Relaxed structures: Al0.75Ga0.25As/Al0.875Ga0.125As on AlAs(110)

Each layer is strained to the substrate's lattice, and an alloy is one quasirandom cell.

Bulk Al0.75Ga0.25As, strained in its (110) plane (12 Al, 16 As and 4 Ga atoms), relaxed in r2SCAN+rVV10:
32
Lattice="8.0115 0 0 0 11.33 0 0 0 8.0057" pbc="T T T"
Al 0 -0.001 0.999
As 2.004 4.248 1.001
As 6.008 4.249 1
Al 0.002 5.663 1.002
Al 4.004 5.663 1.002
As 2.003 9.912 1.003
As 6.009 9.912 1.001
Al 4.006 11.326 0.999
As 0.001 1.417 3.003
As 4.005 1.418 3
Al 2.002 2.833 3.002
Al 6.009 2.833 3.002
As 0 7.084 3.001
As 4.006 7.082 3
Al 2.005 8.493 3.004
Al 6.007 8.497 3.004
Al 8.011 0.003 5.005
As 2.003 4.247 5.004
As 6.009 4.248 5.004
Ga 0.001 5.667 5.004
Ga 4.004 5.667 5.004
As 2 9.914 5.001
As 6.011 9.914 5.003
Ga 4.005 11.328 5.005
As 0 1.418 7.005
As 4.006 1.419 7.006
Al 2.002 2.833 7.005
Al 6.009 2.833 7.005
As 4.008 7.081 7.007
As 8.009 7.083 7.007
Ga 2.004 8.496 7.002
Al 6.007 8.5 7.002

A superlattice of the two layers (52 Al, 64 As and 12 Ga atoms), relaxed in r2SCAN:
128
Lattice="8.0115 0 0 0 11.33 0 0 0 32.0318" pbc="T T T"
Al 0.001 -0.001 0.999
As 2.004 4.249 0.998
As 6.008 4.248 0.999
Al -0.001 5.664 1.002
Al 4.007 5.663 1.002
As 2.003 9.913 1.004
As 6.009 9.914 1.003
Al 4.006 11.326 0.999
As 0 1.417 3.002
As 4.006 1.418 2.999
Al 2.003 2.833 3
Al 6.009 2.833 3.001
As 0 7.084 3.001
As 4.007 7.082 3
Al 2.005 8.494 3.005
Al 6.008 8.495 3.004
Al 8.011 0.005 5.005
As 2.003 4.245 5.003
As 6.009 4.247 5.004
Ga 0.001 5.667 5.004
Ga 4.005 5.667 5.004
As 1.999 9.914 5.001
As 6.012 9.915 5.001
Ga 4.005 11.329 5.005
As 0 1.418 7.005
As 4.006 1.419 7.007
Al 2.002 2.833 7.005
Al 6.009 2.833 7.005
As 4.009 7.081 7.008
As 8.008 7.082 7.007
Ga 2.004 8.495 7.001
Al 6.007 8.501 7.001
Al 0 -0.001 9.005
As 2.004 4.247 9.007
As 6.008 4.249 9.006
Al 0.002 5.662 9.008
Al 4.004 5.662 9.007
As 2.002 9.913 9.009
As 6.009 9.912 9.006
Al 4.006 11.326 9.005
As 0.001 1.417 11.008
As 4.005 1.418 11.005
Al 2.002 2.833 11.008
Al 6.009 2.833 11.007
As 0 7.084 11.006
As 4.007 7.083 11.004
Al 2.005 8.493 11.009
Al 6.007 8.497 11.01
Ga 4.005 -0.001 13.011
Al 8.01 0.005 13.012
As 2.003 4.246 13.01
As 6.009 4.247 13.01
Ga 0.001 5.667 13.009
Ga 4.004 5.667 13.009
As 1.998 9.915 13.006
As 6.012 9.915 13.008
As 0 1.419 15.012
As 4.005 1.42 15.014
Al 2.002 2.834 15.013
Al 6.009 2.834 15.012
As 4.009 7.081 15.013
As 8.007 7.082 15.012
Ga 2.004 8.495 15.006
Al 6.007 8.501 15.008
Al 0 -0.001 17.012
As 2.003 4.247 17.015
As 6.007 4.249 17.014
Al 0.001 5.664 17.014
Al 4.004 5.664 17.013
As 2.002 9.914 17.013
As 6.009 9.914 17.014
Al 4.006 11.326 17.011
As 0 1.415 19.015
As 4.005 1.417 19.012
Al 2.002 2.832 19.019
Al 6.009 2.831 19.017
As 0 7.083 19.015
As 4.005 7.081 19.014
Al 2.004 8.497 19.013
Al 6.007 8.495 19.014
Al 0.001 0.004 21.02
As 6.009 4.249 21.018
As 2.003 4.251 21.02
Al 4.007 5.666 21.017
Al 8.01 5.666 21.017
As 1.999 9.912 21.016
As 6.013 9.913 21.015
Ga 4.007 11.328 21.019
As 0 1.418 23.022
As 4.006 1.418 23.024
Al 2.003 2.833 23.02
Al 6.009 2.832 23.019
As 0.004 7.08 23.02
As 4.002 7.079 23.02
Al 2.004 8.502 23.021
Ga 6.007 8.498 23.02
Al 0.001 0 25.022
As 2.004 4.249 25.023
As 6.008 4.248 25.023
Al 4.007 5.665 25.024
Al 8.01 5.665 25.024
As 2.002 9.914 25.023
As 6.009 9.915 25.026
Al 4.005 11.326 25.022
As 4.007 1.417 27.022
As 8.011 1.416 27.025
Al 2.002 2.832 27.027
Al 6.009 2.832 27.027
As 0 7.082 27.027
As 4.005 7.08 27.025
Al 2.004 8.498 27.025
Al 6.007 8.494 27.024
Al 0.001 0.004 29.03
As 6.009 4.249 29.028
As 2.003 4.25 29.028
Al 4.007 5.666 29.028
Al 8.01 5.666 29.028
As 2 9.912 29.028
As 6.013 9.913 29.024
Ga 4.007 11.328 29.029
As 0 1.417 31.031
As 4.006 1.418 31.033
Al 2.003 2.831 31.027
Al 6.009 2.832 31.028
As 0.004 7.081 31.03
As 4.002 7.079 31.031
Al 2.005 8.502 31.032
Ga 6.008 8.498 31.03
